Relaxed structures from a DFT study of a Si dangling bond (backed by three N) near the interface of Si3N4 on the polar faces of GaN

They can include metastable forms and reference structures, such as a clean host or a free molecule. Learned potentials proposed many of the starting structures, and made any amorphous part.

A reaction's end (Ga75H22N146Si50, charge +1), relaxed in r2SCAN:
293
Lattice="11.4786 0 0 -0.4415 11.4701 0 -0.2932 -0.2245 23.9293" pbc="T T T"
H 7.389 10.232 0.021
N 10.217 1.217 0.481
N 0.081 6.625 0.557
N 9.274 4.38 0.715
N 1.738 0.431 0.82
N 7.063 1.938 0.789
N 3.928 2.717 0.815
N 6.253 4.916 0.751
N 3.127 5.761 0.835
N 2.22 8.847 0.819
N 10.592 9.629 0.789
N 4.344 11.082 0.77
N 0.847 3.563 0.854
N 8.368 7.34 0.946
N 5.33 8.059 0.868
N 7.481 10.38 1.014
Ga 8.793 2.482 1.293
Ga 6.582 0.244 1.433
Ga 3.425 0.902 1.443
Ga 0.47 1.676 1.379
Ga 5.765 3.134 1.438
Ga 11.033 4.867 1.448
Ga 4.832 6.233 1.373
Ga 1.853 7.017 1.357
Ga 10.193 7.837 1.372
Ga 0.9 10.18 1.384
Ga 9.288 10.954 1.354
Ga 2.668 4.077 1.47
Ga 7.935 5.547 1.486
Ga 3.972 9.32 1.479
Ga 7.053 8.594 1.568
N 0.404 1.736 3.343
N 8.842 2.495 3.287
N 1.743 7.078 3.338
N 10.155 7.842 3.324
N 9.267 10.931 3.315
N 6.578 0.184 3.387
N 3.518 0.944 3.392
N 5.706 3.245 3.378
N 2.626 3.994 3.405
N 11.021 4.824 3.357
N 7.93 5.539 3.394
N 4.872 6.3 3.352
N 3.956 9.352 3.396
N 0.861 10.119 3.354
N 7.048 8.602 3.466
Ga 1.729 0.443 3.993
Ga 10.14 1.229 4.007
Ga 7.057 1.977 3.974
Ga 3.948 2.724 4.035
Ga 0.858 3.503 4.008
Ga 9.262 4.258 4.001
Ga 6.15 5.021 4.022
Ga 3.079 5.801 3.977
Ga 0 6.598 4.025
Ga 8.398 7.329 4.029
Ga 5.271 8.069 4.048
Ga 2.167 8.854 4.013
Ga 10.58 9.641 3.988
Ga 7.496 10.417 4.013
Ga 4.386 11.148 4.045
N 7.038 1.981 5.936
N 9.246 4.27 5.943
N 3.053 5.804 5.939
N 10.56 9.646 5.941
N 1.718 0.455 5.959
N 10.125 1.221 5.963
N 3.932 2.74 5.978
N 0.842 3.507 5.957
N 6.144 5.029 5.959
N -0.035 6.581 5.965
N 8.373 7.342 5.963
N 5.254 8.09 5.981
N 2.158 8.873 5.96
N 7.482 10.411 5.96
N 4.371 11.156 5.989
Ga 6.585 0.203 6.601
Ga 3.475 0.962 6.62
Ga 0.41 1.729 6.63
Ga 8.792 2.488 6.594
Ga 5.702 3.24 6.593
Ga 2.607 4.024 6.6
Ga 11.011 4.787 6.596
Ga 7.912 5.551 6.567
Ga 4.812 6.297 6.598
Ga 1.742 7.085 6.592
Ga 10.132 7.877 6.605
Ga 7.028 8.621 6.575
Ga 3.92 9.367 6.604
Ga 0.839 10.149 6.623
Ga 9.243 10.909 6.614
N 8.771 2.498 8.543
N 5.68 3.239 8.542
N 11.004 4.794 8.545
N 7.892 5.568 8.501
N 4.798 6.292 8.542
N 1.727 7.095 8.533
N 7.006 8.629 8.516
N 3.9 9.36 8.543
N 6.559 0.196 8.559
N 3.457 0.972 8.573
N 0.402 1.73 8.601
N 2.589 4.023 8.556
N 10.12 7.909 8.552
N 0.829 10.155 8.593
N 9.227 10.912 8.572
Ga 9.215 4.303 9.128
Ga -0.045 6.606 9.138
Ga 8.343 7.359 9.118
Ga 5.242 8.087 9.133
Ga 10.098 1.23 9.199
Ga 7.004 1.981 9.188
Ga 3.909 2.756 9.21
Ga 0.843 3.519 9.241
Ga 6.138 5.021 9.151
Ga 3.02 5.806 9.194
Ga 2.142 8.864 9.222
Ga 7.454 10.398 9.183
Ga 4.327 11.144 9.165
Ga 1.72 0.448 9.284
Ga 10.556 9.684 9.283
N 8.336 7.386 11.033
N 10.061 1.25 11.14
N 9.19 4.345 11.052
N 6.133 4.994 11.099
N 2.992 5.813 11.138
N -0.072 6.645 11.057
N 5.235 8.057 11.069
N 4.271 11.102 11.101
N 6.989 1.966 11.157
N 3.892 2.769 11.168
N 0.817 3.536 11.238
N 2.132 8.845 11.182
N 7.427 10.398 11.151
N 1.721 0.442 11.275
N 10.548 9.752 11.317
Ga 10.949 4.878 11.648
Ga 6.473 0.157 11.701
Ga 8.768 2.57 11.699
Ga 7.861 5.631 11.703
Ga 4.786 6.26 11.687
Ga 10.078 7.909 11.732
Ga 6.986 8.594 11.697
Ga 3.92 9.292 11.739
Ga 3.498 0.977 11.841
Ga 5.666 3.231 11.769
Ga 1.66 7.06 11.813
Ga 0.347 1.722 11.853
Ga 2.59 4.063 11.909
Ga 9.119 11.007 11.863
Ga 0.912 10.12 12.009
H 3.847 1.16 13.449
H 0.201 1.523 13.392
N 6.069 -0.037 13.524
N 8.921 2.957 13.557
N 10.758 5.216 13.58
N 8.043 5.781 13.622
N 4.974 6.11 13.584
N 9.953 7.837 13.633
N 6.943 8.286 13.589
N 1.353 7.15 13.734
N 4.01 8.697 13.732
N 5.544 3.146 13.85
N 2.912 4.28 13.787
N 8.988 0.003 13.935
H -0.048 4.554 13.995
N 1.497 9.849 13.973
H 6.511 3.385 14.098
Si 9.115 4.585 14.073
Si 8.357 7.421 14.141
H 4.226 9.634 14.109
Si 5.447 7.619 14.175
Si 4.521 4.655 14.331
Si -0.265 6.85 14.261
H 0.393 2.663 14.424
Si 5.512 1.305 14.514
Si 2.324 8.371 14.461
H 9.281 10.978 14.49
Si 6.917 11.167 14.604
Si 8.773 1.716 14.708
N 0.501 3.397 15.132
Si 2.127 3.902 15.245
N 7.187 1.366 15.253
Si 0.817 10.611 15.278
N 1.452 0.818 15.542
N 9.17 4.355 15.746
N 10.59 10.673 15.715
N 3.313 2.738 15.839
N 4.593 0.438 15.874
N 10.017 1.853 15.944
N 5.626 7.643 15.893
N 8.412 7.834 15.858
N 6.541 10.151 15.904
N -0.454 6.781 16.021
Si 10.567 3.469 16.146
N 4.67 4.836 16.066
N 2.72 8.089 16.143
Si -0.17 0.831 16.307
Si 2.972 1.177 16.283
H 9.003 5.142 16.358
N 1.905 5.257 16.379
Si 6.98 8.565 16.429
Si 4.499 3.343 16.947
Si 9.73 7.563 16.918
Si 4.292 7.954 16.855
N 1.199 10.05 16.933
Si 5.219 10.844 16.871
H 6.37 2.044 16.997
Si 0.468 5.777 17.138
Si 3.406 5.396 17.168
Si -0.456 10.22 17.33
N 4.189 9.585 17.512
N 11.064 4.161 17.608
Si 2.445 9.186 17.593
N 5.645 2.33 17.665
N 2.579 1.36 17.944
H 6.743 5.881 17.915
N 11.225 0.365 18.048
N 3.94 6.743 18.047
N 10.215 8.921 17.956
N 6.833 0.081 18.131
N 9.31 6.399 18.116
N 7.051 8.732 18.148
N 3.482 4.019 18.182
H 2.04 0.62 18.367
H 8.85 2.096 18.573
N 0.515 6.791 18.564
Si 2.697 2.744 18.946
Si 7.864 5.876 18.867
Si 7.338 10.327 18.869
Si 10.129 3.907 19.048
Si 5.854 1.209 19.058
N 2.064 8.865 19.335
N 9.464 2.19 19.396
N 8.439 4.347 19.36
Si 10.502 6.508 19.368
Si 10.334 0.636 19.534
N 8.937 10.647 19.571
Si 6.466 8.096 19.711
Si 10.073 9.279 19.669
Si 4.077 6.383 19.758
N 4.947 -0.099 19.908
Si 1.484 7.321 19.936
N 1.331 3.044 19.987
N 3.919 2.338 20.083
N 10.951 4.988 20.08
N 5.178 5.081 20.125
N 6.453 2.384 20.249
N 2.439 5.914 20.235
N 4.834 7.945 20.234
N 7.431 6.799 20.293
N 9.845 7.754 20.332
N 6.623 9.727 20.313
N 2.168 0.347 20.512
Si 7.85 3.243 20.51
H 5.994 5.539 20.55
Si 1.137 4.682 20.621
N -0.039 9.896 20.588
Si 1.718 10.084 20.59
Si 5.048 3.435 20.66
Si 3.812 0.772 20.777
Si 4.756 9.726 20.789
Si 1.168 1.615 21.078
N 11.023 0.922 21.188
H -0.405 10.67 21.154
Si 8.661 7.34 21.498
N 0.655 7.406 21.583
H 0.113 8.268 21.579
N 3.126 9.867 21.683
Si 7.25 10.08 21.91
N 7.615 3.908 22.132
N 8.398 0.281 22.194
N 0.802 4.854 22.331
N 8.177 8.722 22.333
N 4.138 0.928 22.447
N 4.732 3.569 22.364
N 9.553 6 22.388
N 5.527 10.132 22.385
N 1.785 2.335 22.531
H 6.022 5.916 22.488
Si 9.87 1.221 22.585
N 10.256 3.001 22.55
H 7.645 0.761 22.71
Si -0.151 6.249 22.676
Si 9.119 4.336 22.884
Si 3.551 2.409 23.022
Si 6.045 4.51 22.952
Si 4.061 10.812 22.951
Si 0.496 3.363 23.069
H 1.98 8.625 23.726
H 10.218 9.391 23.699
H 5.086 7.918 23.78
H 8.013 7.26 23.865

A reaction's end (Ga75H22N146Si50, charge +1), relaxed in r2SCAN:
293
Lattice="11.4786 0 0 -0.4415 11.4701 0 -0.2932 -0.2245 23.9293" pbc="T T T"
H 7.263 10.297 0.019
N 10.165 1.232 0.442
N 0.041 6.626 0.542
N 9.187 4.404 0.688
N 1.698 0.436 0.828
N 6.994 1.971 0.774
N 3.836 2.711 0.839
N 0.766 3.567 0.835
N 6.147 4.98 0.764
N 3.077 5.768 0.811
N 2.177 8.857 0.823
N 10.547 9.637 0.778
N 4.306 11.1 0.776
N 8.313 7.359 0.927
N 5.274 8.081 0.889
N 7.425 10.407 1.008
Ga 8.741 2.496 1.26
Ga 9.241 10.971 1.322
Ga 6.538 0.277 1.447
Ga 0.408 1.675 1.365
Ga 5.7 3.163 1.422
Ga 10.956 4.876 1.428
Ga 4.754 6.272 1.424
Ga 1.8 7.026 1.353
Ga 10.145 7.845 1.353
Ga 0.85 10.184 1.383
Ga 3.374 0.888 1.484
Ga 2.583 4.095 1.473
Ga 7.868 5.568 1.48
Ga 3.924 9.342 1.49
Ga 7.008 8.619 1.563
N 0.362 1.741 3.335
N 8.798 2.505 3.266
N 10.972 4.833 3.34
N 1.705 7.086 3.335
N 10.115 7.848 3.309
N 9.227 10.939 3.296
N 6.538 0.201 3.395
N 3.478 0.95 3.415
N 5.657 3.262 3.365
N 2.575 4.008 3.403
N 7.88 5.552 3.386
N 4.817 6.317 3.379
N 3.917 9.367 3.405
N 0.822 10.125 3.353
N 7.008 8.614 3.462
Ga 1.683 0.449 4
Ga 10.097 1.237 3.995
Ga 7.017 1.996 3.97
Ga 3.904 2.738 4.036
Ga 0.807 3.509 4.003
Ga 9.217 4.267 3.99
Ga 6.106 5.033 4.026
Ga 3.029 5.81 3.997
Ga -0.042 6.604 4.016
Ga 8.36 7.341 4.024
Ga 2.128 8.862 4.018
Ga 10.539 9.649 3.978
Ga 7.462 10.431 4.009
Ga 5.235 8.087 4.06
Ga 4.353 11.157 4.062
N 7.011 1.99 5.932
N 9.219 4.276 5.934
N 10.534 9.65 5.934
N 1.691 0.459 5.963
N 10.097 1.226 5.954
N 3.906 2.746 5.979
N 0.814 3.511 5.953
N 6.118 5.035 5.961
N 3.026 5.807 5.95
N -0.059 6.585 5.958
N 8.349 7.347 5.958
N 5.231 8.097 5.988
N 2.134 8.876 5.964
N 7.458 10.417 5.957
N 4.348 11.161 5.999
Ga 6.564 0.21 6.604
Ga 3.45 0.967 6.626
Ga 0.383 1.733 6.629
Ga 8.768 2.494 6.591
Ga 5.677 3.246 6.598
Ga 2.58 4.025 6.607
Ga 10.985 4.791 6.594
Ga 7.889 5.555 6.567
Ga 4.789 6.303 6.606
Ga 1.716 7.089 6.598
Ga 10.109 7.88 6.603
Ga 7.008 8.627 6.579
Ga 3.898 9.372 6.614
Ga 0.813 10.151 6.625
Ga 9.221 10.913 6.612
N 8.762 2.499 8.54
N 5.67 3.239 8.545
N 10.996 4.793 8.543
N 7.883 5.568 8.501
N 4.791 6.291 8.548
N 1.72 7.091 8.536
N 7 8.629 8.52
N 6.551 0.196 8.561
N 3.449 0.97 8.578
N 0.393 1.73 8.599
N 2.58 4.021 8.561
N 10.113 7.907 8.55
N 3.895 9.359 8.551
N 0.821 10.152 8.594
N 9.218 10.911 8.569
Ga 9.208 4.303 9.13
Ga -0.051 6.603 9.141
Ga 8.338 7.357 9.122
Ga 5.237 8.085 9.143
Ga 10.089 1.229 9.198
Ga 6.996 1.981 9.191
Ga 3.9 2.753 9.22
Ga 0.835 3.517 9.245
Ga 6.132 5.02 9.159
Ga 3.016 5.803 9.202
Ga 2.137 8.861 9.226
Ga 7.448 10.399 9.188
Ga 4.321 11.143 9.176
Ga 1.711 0.446 9.288
Ga 10.549 9.682 9.285
N 8.348 7.38 11.037
N 10.067 1.245 11.137
N 9.2 4.342 11.053
N 6.144 4.988 11.108
N 3.007 5.803 11.146
N -0.058 6.637 11.06
N 5.248 8.049 11.078
N 4.279 11.095 11.112
N 6.995 1.961 11.159
N 3.898 2.76 11.175
N 0.829 3.53 11.241
N 2.147 8.835 11.182
N 7.433 10.395 11.155
N 1.724 0.433 11.275
N 10.557 9.745 11.318
Ga 6.48 0.154 11.712
Ga 8.776 2.566 11.698
Ga 10.961 4.87 11.654
Ga 7.873 5.626 11.714
Ga 4.799 6.253 11.704
Ga 10.094 7.9 11.733
Ga 7 8.589 11.703
Ga 3.934 9.284 11.75
Ga 5.672 3.222 11.775
Ga 1.677 7.052 11.817
Ga 3.498 0.968 11.861
Ga 0.352 1.715 11.857
Ga 2.604 4.054 11.923
Ga 9.129 11.002 11.866
Ga 0.93 10.106 12.009
H 0.205 1.525 13.394
N 6.098 -0.025 13.543
H 3.815 1.135 13.453
N 8.942 2.949 13.552
N 10.792 5.199 13.588
N 8.08 5.777 13.632
N 5.01 6.099 13.603
N 9.998 7.821 13.632
N 6.982 8.283 13.595
N 1.403 7.122 13.742
N 4.057 8.677 13.745
N 2.949 4.268 13.801
N 9.019 -0.009 13.933
N 5.577 3.134 13.864
H -0.016 4.534 14.003
N 1.567 9.813 13.961
H 6.548 3.378 14.092
Si 9.146 4.572 14.079
Si 8.401 7.419 14.146
H 4.264 9.616 14.121
Si 5.495 7.607 14.191
Si -0.218 6.835 14.264
H 0.438 2.656 14.448
Si 4.556 4.643 14.352
Si 2.382 8.334 14.477
H 9.317 10.962 14.479
Si 5.576 1.315 14.552
Si 6.953 11.166 14.615
Si 8.822 1.709 14.708
N 0.545 3.39 15.155
N 7.239 1.365 15.272
Si 2.169 3.896 15.264
Si 0.889 10.591 15.252
N 1.511 0.799 15.504
N 9.197 4.326 15.748
N 10.664 10.634 15.681
N 4.646 0.447 15.904
N 10.082 1.83 15.913
N 3.359 2.728 15.855
N 5.691 7.64 15.906
N 8.468 7.855 15.857
N 6.585 10.166 15.929
N -0.386 6.784 16.02
N 4.707 4.821 16.09
Si 10.604 3.453 16.168
N 2.799 8.039 16.171
Si -0.115 0.798 16.276
Si 3.012 1.163 16.275
H 9.044 5.121 16.354
N 1.948 5.241 16.403
Si 7.036 8.579 16.438
Si 9.804 7.581 16.894
Si 4.371 7.926 16.893
N 1.287 10.029 16.902
Si 5.264 10.854 16.908
Si 4.533 3.329 16.978
H 6.411 2.045 17.052
Si 3.445 5.384 17.197
Si 0.496 5.742 17.152
Si -0.367 10.192 17.3
N 4.247 9.57 17.54
N 11.062 4.199 17.614
Si 2.507 9.161 17.602
N 5.697 2.352 17.723
H 6.797 6.047 17.835
N 2.584 1.337 17.928
N 10.309 8.905 17.947
N -0.154 0.311 18.005
N 9.39 6.431 18.087
N 4.055 6.694 18.095
N 6.867 0.112 18.169
N 3.496 3.993 18.208
N 7.086 8.755 18.155
H 2.025 0.6 18.329
H 8.769 2.114 18.558
N 0.606 6.721 18.605
Si 7.918 5.992 18.786
Si 2.634 2.725 18.918
Si 7.376 10.348 18.876
Si 10.042 3.873 19.041
Si 5.93 1.257 19.135
N 9.616 2.192 19.119
N 8.332 4.419 19.327
N 2.102 8.841 19.344
Si 10.349 0.676 19.414
Si 10.555 6.504 19.37
N 8.976 10.658 19.511
Si 10.111 9.287 19.646
Si 6.5 8.122 19.719
Si 4.26 6.307 19.807
N 4.979 -0.044 19.946
N 1.255 3.018 19.949
Si 1.598 7.261 19.954
N 3.74 2.319 20.148
N 10.891 4.966 20.08
N 5.414 4.93 20.175
N 2.57 5.856 20.298
N 7.491 6.851 20.252
N 9.898 7.762 20.323
N 4.888 7.929 20.275
N 6.634 9.753 20.316
N 6.347 2.496 20.377
Si 7.103 4.049 20.431
N 2.136 0.316 20.518
Si 1.078 4.64 20.596
N -0.03 9.881 20.608
Si 1.712 10.06 20.585
Si 4.864 3.39 20.655
Si 3.768 0.746 20.79
Si 4.785 9.748 20.8
Si 1.107 1.588 21.036
N 10.972 0.932 21.132
H -0.395 10.689 21.127
Si 8.691 7.368 21.471
H 0.161 8.227 21.533
N 0.702 7.362 21.573
N 3.143 9.904 21.673
Si 7.262 10.093 21.914
N 8.357 0.284 22.152
N 7.364 4.285 22.178
H 3.706 4.542 22.322
N 0.772 4.818 22.314
N 8.198 8.74 22.32
N 4.377 3.756 22.388
N 9.542 6.018 22.368
N 5.533 10.155 22.401
N 4.123 0.97 22.462
Si 9.799 1.248 22.505
N 1.651 2.288 22.531
N 10.117 3.029 22.521
H 7.568 0.802 22.559
H 5.49 6.122 22.55
Si -0.163 6.234 22.656
Si 8.984 4.391 22.849
Si 0.361 3.35 23.048
Si 5.872 4.763 22.97
Si 4.064 10.835 22.961
Si 3.342 2.328 23.077
H 1.941 8.636 23.73
H 10.182 9.398 23.686
H 7.968 7.29 23.846
H 5.019 7.921 23.799

A reaction's end (Ga75H22N146Si50, charge +1), relaxed in r2SCAN:
293
Lattice="11.4786 0 0 -0.4415 11.4701 0 -0.2932 -0.2245 23.9293" pbc="T T T"
N 10.133 1.252 0.444
N 0.046 6.646 0.538
N 6.903 2.305 0.573
N 9.225 4.44 0.69
N 1.662 0.433 0.831
N 0.769 3.57 0.844
N 6.177 4.912 0.773
N 2.179 8.871 0.823
N 10.527 9.651 0.775
N 4.299 11.098 0.771
N 3.807 2.688 0.879
N 3.062 5.767 0.861
N 8.297 7.388 0.92
N 5.284 8.092 0.866
N 7.401 10.501 0.978
Ga 8.771 2.57 1.237
Ga 6.491 0.374 1.321
Ga 4.788 6.247 1.318
Ga 10.137 7.853 1.341
Ga 9.237 10.997 1.323
Ga 0.395 1.689 1.368
Ga 10.984 4.904 1.427
Ga 1.802 7.042 1.363
Ga 0.833 10.181 1.383
Ga 3.338 0.877 1.478
Ga 2.563 4.091 1.478
Ga 7.857 5.591 1.462
Ga 6.999 8.672 1.536
Ga 3.931 9.336 1.496
Ga 5.529 3.242 1.645
N 8.765 2.521 3.226
N 6.531 0.281 3.291
N 0.349 1.758 3.338
N 10.971 4.847 3.341
N 4.83 6.327 3.33
N 1.702 7.103 3.343
N 10.111 7.862 3.301
N 9.22 10.958 3.289
N 3.458 0.958 3.416
N 2.57 4.014 3.417
N 7.879 5.576 3.382
N 7.003 8.652 3.437
N 3.918 9.384 3.405
N 0.812 10.133 3.354
N 5.633 3.272 3.496
Ga 1.665 0.454 4.003
Ga 10.085 1.255 3.985
Ga 7.021 2.012 4.011
Ga 0.799 3.526 4.011
Ga 9.21 4.293 3.978
Ga 6.109 5.085 4.049
Ga 3.041 5.825 3.973
Ga -0.045 6.621 4.019
Ga 8.354 7.369 4.011
Ga 5.234 8.092 4.037
Ga 2.125 8.877 4.021
Ga 10.529 9.659 3.976
Ga 7.444 10.47 3.97
Ga 4.353 11.182 4.033
Ga 3.85 2.732 4.093
N 10.088 1.242 5.942
N 7.011 1.998 5.948
N 9.213 4.285 5.923
N 3.028 5.818 5.939
N 8.343 7.363 5.947
N 10.525 9.662 5.93
N 7.443 10.44 5.924
N 1.683 0.466 5.965
N 3.891 2.751 6.014
N 0.808 3.522 5.958
N 6.116 5.052 5.974
N -0.065 6.597 5.959
N 5.229 8.105 5.97
N 2.131 8.89 5.964
N 4.353 11.177 5.975
Ga 6.558 0.217 6.614
Ga 3.444 0.965 6.636
Ga 0.377 1.743 6.631
Ga 8.769 2.508 6.602
Ga 5.67 3.261 6.607
Ga 2.57 4.044 6.619
Ga 10.979 4.803 6.594
Ga 7.889 5.572 6.569
Ga 4.782 6.319 6.611
Ga 1.716 7.098 6.594
Ga 10.103 7.892 6.603
Ga 7.002 8.644 6.565
Ga 3.9 9.384 6.601
Ga 0.805 10.159 6.627
Ga 9.208 10.926 6.6
N 8.761 2.506 8.543
N 5.668 3.245 8.549
N 10.992 4.798 8.541
N 7.884 5.575 8.5
N 4.789 6.299 8.55
N 1.72 7.096 8.533
N 10.11 7.913 8.548
N 6.998 8.639 8.508
N 3.895 9.366 8.54
N 6.548 0.201 8.563
N 3.447 0.969 8.582
N 0.389 1.734 8.598
N 2.576 4.029 8.568
N 0.817 10.155 8.592
N 9.213 10.918 8.559
Ga 9.207 4.31 9.136
Ga -0.052 6.609 9.141
Ga 8.335 7.365 9.122
Ga 5.237 8.093 9.143
Ga 10.087 1.232 9.201
Ga 6.994 1.986 9.197
Ga 3.897 2.757 9.224
Ga 6.131 5.027 9.163
Ga 3.014 5.81 9.21
Ga 2.137 8.866 9.224
Ga 7.446 10.403 9.192
Ga 4.319 11.145 9.185
Ga 1.707 0.447 9.291
Ga 0.832 3.521 9.25
Ga 10.545 9.687 9.286
N 8.347 7.379 11.035
N 10.066 1.242 11.138
N 9.201 4.341 11.056
N 6.145 4.987 11.11
N -0.057 6.636 11.059
N 5.249 8.049 11.077
N 4.28 11.094 11.116
N 6.996 1.961 11.16
N 3.898 2.759 11.176
N 0.829 3.528 11.243
N 3.007 5.804 11.151
N 2.15 8.834 11.179
N 7.433 10.394 11.156
N 1.721 0.43 11.27
N 10.557 9.744 11.316
Ga 6.48 0.154 11.718
Ga 8.777 2.564 11.702
Ga 10.963 4.869 11.658
Ga 7.874 5.624 11.719
Ga 4.8 6.252 11.709
Ga 10.095 7.899 11.735
Ga 7.002 8.588 11.708
Ga 5.671 3.219 11.78
Ga 1.677 7.053 11.82
Ga 3.936 9.282 11.757
Ga 3.494 0.966 11.869
Ga 0.353 1.712 11.859
Ga 2.605 4.053 11.931
Ga 9.13 11 11.874
Ga 0.933 10.104 12.012
H 0.211 1.514 13.396
N 6.107 -0.022 13.548
H 3.777 1.117 13.451
N 8.95 2.939 13.555
N 10.798 5.19 13.59
N 8.086 5.766 13.633
N 5.015 6.09 13.604
N 10.003 7.811 13.632
N 6.988 8.272 13.596
N 1.406 7.117 13.744
N 4.064 8.669 13.747
N 2.955 4.259 13.807
N 9.031 -0.02 13.934
N 5.584 3.122 13.867
H -0.009 4.526 14.006
N 1.576 9.807 13.96
H 6.556 3.37 14.091
Si 9.153 4.562 14.085
Si 8.406 7.408 14.149
H 4.27 9.607 14.129
Si 5.5 7.596 14.197
Si -0.214 6.825 14.268
Si 4.562 4.635 14.36
H 0.447 2.649 14.457
Si 2.39 8.324 14.484
H 9.33 10.952 14.482
Si 5.599 1.311 14.573
Si 6.965 11.155 14.618
Si 8.837 1.7 14.714
N 0.553 3.385 15.16
N 7.257 1.355 15.281
Si 2.179 3.885 15.274
Si 0.902 10.588 15.254
N 1.528 0.794 15.522
N 10.676 10.631 15.678
N 9.204 4.314 15.752
N 4.661 0.437 15.908
N 10.096 1.819 15.917
N 3.374 2.719 15.859
N 5.7 7.625 15.909
N 8.475 7.837 15.858
N 6.596 10.15 15.927
N -0.385 6.764 16.02
N 4.718 4.812 16.093
Si 10.613 3.443 16.178
N 2.812 8.019 16.174
Si -0.099 0.79 16.285
Si 3.029 1.158 16.294
H 9.042 5.102 16.364
N 1.959 5.229 16.411
Si 7.045 8.564 16.44
Si 9.806 7.558 16.901
Si 4.384 7.901 16.907
N 1.296 10.01 16.894
Si 5.274 10.837 16.911
Si 4.55 3.321 16.986
H 6.426 2.03 17.061
Si 3.457 5.369 17.209
Si 0.504 5.729 17.156
Si -0.357 10.176 17.295
N 4.257 9.553 17.537
N 11.07 4.187 17.623
Si 2.517 9.146 17.595
N 5.709 2.338 17.727
H 6.801 6.009 17.872
N 10.312 8.89 17.939
N -0.135 0.295 18.008
N 2.626 1.332 17.953
N 9.391 6.411 18.099
N 4.076 6.67 18.11
N 6.866 0.09 18.168
N 3.518 3.981 18.213
N 7.1 8.737 18.155
H 2.067 0.595 18.357
H 8.768 2.11 18.622
N 0.603 6.723 18.592
Si 7.927 5.963 18.819
Si 7.386 10.332 18.873
Si 2.68 2.721 18.953
Si 5.937 1.238 19.138
N 9.642 2.179 19.14
Si 10.072 3.86 19.065
N 2.113 8.824 19.327
Si 10.371 0.658 19.418
N 8.361 4.406 19.382
Si 10.567 6.49 19.376
N 8.988 10.646 19.497
Si 10.118 9.274 19.638
Si 6.51 8.103 19.716
Si 4.288 6.24 19.831
Si 1.614 7.243 19.932
N 4.978 -0.07 19.954
N 1.28 3.005 19.961
N 10.928 4.958 20.089
N 3.767 2.327 20.207
N 5.439 4.873 20.226
N 2.565 5.827 20.262
N 7.5 6.841 20.273
N 9.904 7.753 20.324
N 4.904 7.898 20.265
N 6.64 9.737 20.312
N 6.401 2.423 20.377
N 2.147 0.292 20.509
Si 7.121 3.988 20.463
Si 1.126 4.635 20.607
N -0.023 9.865 20.595
Si 1.72 10.034 20.572
Si 3.773 0.733 20.797
Si 4.913 3.344 20.81
Si 4.778 9.703 20.788
N 11.001 0.916 21.143
Si 1.14 1.579 21.051
H -0.381 10.674 21.117
Si 8.7 7.367 21.474
H 0.181 8.222 21.517
N 0.716 7.353 21.559
N 3.134 9.81 21.666
Si 7.258 10.078 21.909
H 7.555 0.9 22.036
N 8.369 0.282 22.105
N 7.459 4.053 22.236
N 0.795 4.822 22.326
N 8.215 8.744 22.331
N 9.552 6.008 22.363
H 4.53 6.516 22.419
N 5.523 10.111 22.399
N 4.035 0.852 22.489
Si 9.814 1.252 22.484
N 1.699 2.288 22.542
N 10.181 3.017 22.531
N 4.678 3.416 22.517
Si -0.144 6.232 22.644
H 3.913 6.194 22.692
Si 9.053 4.372 22.839
Si 4.023 10.754 22.941
Si 3.422 2.315 23.077
Si 0.417 3.345 23.05
Si 6.18 3.584 23.343
H 1.939 8.642 23.73
H 10.162 9.409 23.683
H 7.952 7.303 23.836
H 5.024 7.966 23.78
H 6.994 10.138 23.916
